Relaxed crystal structures

CsK2Ag3P2 (R-3m), relaxed in r2SCAN+rVV10:
{"group": "R-3m", "cell": {"a": 5.949, "c": 21.075}, "sites": [["Cs", "3a", 0, 0, 0], ["K", "6c", 0, 0, 0.4072], ["Ag", "9d", 0.5, 0, 0.5], ["P", "6c", 0, 0, 0.2497]]}

K2AgP (Cmcm), relaxed in r2SCAN+rVV10:
{"group": "Cmcm", "cell": {"a": 9.728, "b": 7.682, "c": 5.87}, "sites": [["K", "8g", 0.1705, 0.6394, 0.25], ["Ag", "4a", 0, 0, 0], ["P", "4c", 0, 0.2542, 0.25]]}

Rb2NaP (P63/mmc), relaxed in r2SCAN+rVV10:
{"group": "P6_3/mmc", "cell": {"a": 5.274, "c": 10.978}, "sites": [["Na", "2b", 0, 0, 0.25], ["Rb", "4f", "1/3", "2/3", 0.5869], ["P", "2c", "1/3", "2/3", 0.25]]}

Rb3KNa2P2 (P3m1), relaxed in r2SCAN+rVV10:
{"group": "P3m1", "cell": {"a": 5.25, "c": 10.813}, "sites": [["Na", "1a", 0, 0, 0], ["Na", "1a", 0, 0, 0.487], ["P", "1b", "1/3", "2/3", -0.0022], ["P", "1c", "2/3", "1/3", 0.4882], ["K", "1c", "2/3", "1/3", 0.1543], ["Rb", "1b", "1/3", "2/3", 0.3253], ["Rb", "1b", "1/3", "2/3", 0.6536], ["Rb", "1c", "2/3", "1/3", 0.8303]]}

Rb3KNa2P2 (P-3m1), relaxed in r2SCAN+rVV10:
{"group": "P-3m1", "cell": {"a": 5.251, "c": 21.605}, "sites": [["Na", "2c", 0, 0, 0.1153], ["Na", "2c", 0, 0, 0.3725], ["P", "2d", "1/3", "2/3", 0.1174], ["P", "2d", "1/3", "2/3", 0.6275], ["K", "2d", "1/3", "2/3", 0.9595], ["Rb", "2d", "1/3", "2/3", 0.7992], ["Rb", "2d", "1/3", "2/3", 0.2895], ["Rb", "2d", "1/3", "2/3", 0.4554]]}

Rb3KNa2P2 (P-4m2), relaxed in r2SCAN+rVV10:
{"group": "P-4m2", "cell": {"a": 5.356, "c": 7.912}, "sites": [["Na", "1a", 0, 0, 0], ["Na", "1b", 0.5, 0.5, 0], ["K", "1c", 0.5, 0.5, 0.5], ["Rb", "1d", 0, 0, 0.5], ["P", "2g", 0, 0.5, 0.2184], ["Rb", "2g", 0, 0.5, 0.7805]]}
